Relaxed surfaces of LaRu3C (Pm-3m)

Miller indices refer to the conventional cell with roughly a = 4.2 Å. A slab's termination, or an adsorbate's site, needn't be the most stable one. Unless it was free, the lattice is the bulk crystal's, which may come from another functional.

A (111) slab (6 C, 6 La and 18 Ru atoms), relaxed in RPBE:
30
Lattice="6.0112 0 0 0 10.4116 0 0 0 23.0021" pbc="T T F"
C 0 0.068 8.47
La 0 3.582 8.728
La 3.006 8.618 8.772
Ru 0 8.621 9.129
Ru 1.586 0.944 9.183
Ru 4.425 0.944 9.183
Ru 1.536 6.059 9.19
Ru 4.476 6.059 9.19
Ru 3.006 3.461 9.259
C 0 6.822 10.181
C 3.006 1.855 10.465
La 0 0 11.501
Ru 3.006 0 11.501
Ru 1.435 2.631 11.518
Ru 4.577 2.631 11.518
Ru 0 5.206 11.501
La 3.006 5.206 11.501
Ru 1.435 7.78 11.484
Ru 4.577 7.78 11.484
C 3.006 8.557 12.537
C 0 3.589 12.822
Ru 3.006 6.951 13.743
Ru 1.536 4.353 13.812
Ru 4.476 4.353 13.812
Ru 1.586 9.468 13.819
Ru 4.425 9.468 13.819
Ru 0 1.79 13.873
La 3.006 1.794 14.23
La 0 6.83 14.274
C 0 10.343 14.532

A (111) slab with N added as an adsorbate (6 C, 6 La, 1 N and 18 Ru atoms), relaxed in RPBE with the first 19 atoms held:
31
Lattice="6.0112 0 0 0 10.4116 0 0 0 23.0021" pbc="T T F"
C 0 0.068 7.22
La 0 3.582 7.478
La 3.006 8.618 7.522
Ru 1.586 0.944 7.933
Ru 4.425 0.944 7.933
Ru 1.536 6.059 7.94
Ru 4.476 6.059 7.94
Ru 0 8.621 7.879
Ru 3.006 3.461 8.009
C 0 6.822 8.931
C 3.006 1.855 9.215
Ru 1.435 7.78 10.234
Ru 4.577 7.78 10.234
La 0 0 10.251
Ru 3.006 0 10.251
Ru 1.435 2.631 10.268
Ru 4.577 2.631 10.268
Ru 0 5.206 10.251
La 3.006 5.206 10.251
C 3.014 8.655 11.293
C 5.88 3.548 11.547
Ru 5.994 1.705 12.603
Ru 1.434 4.105 12.632
Ru 3.2 7.119 12.578
Ru 1.524 9.509 12.557
Ru 4.541 9.519 12.569
Ru 4.38 4.399 12.654
La 0.184 6.878 13.018
La 2.996 1.649 13.055
N 2.665 5.422 13.291
C 0.015 10.375 13.496

A (111) slab with N added as an adsorbate (6 C, 6 La, 1 N and 18 Ru atoms), relaxed in RPBE with the first 19 atoms held:
31
Lattice="6.0112 0 0 0 10.4116 0 0 0 23.0021" pbc="T T F"
C 0 0.068 7.22
La 0 3.582 7.478
La 3.006 8.618 7.522
Ru 1.586 0.944 7.933
Ru 4.425 0.944 7.933
Ru 1.536 6.059 7.94
Ru 4.476 6.059 7.94
Ru 0 8.621 7.879
Ru 3.006 3.461 8.009
C 0 6.822 8.931
C 3.006 1.855 9.215
Ru 1.435 7.78 10.234
Ru 4.577 7.78 10.234
La 0 0 10.251
Ru 3.006 0 10.251
Ru 1.435 2.631 10.268
Ru 4.577 2.631 10.268
Ru 0 5.206 10.251
La 3.006 5.206 10.251
C 3.006 8.615 11.286
C 0 3.536 11.531
Ru 0 1.747 12.608
Ru 1.561 4.362 12.603
Ru 4.45 4.362 12.603
Ru 3.006 6.944 12.559
Ru 1.556 9.494 12.558
Ru 4.455 9.494 12.558
La 3.006 1.708 13.019
La 0 6.935 13.033
C 0 10.343 13.404
N 3.006 5.288 13.589
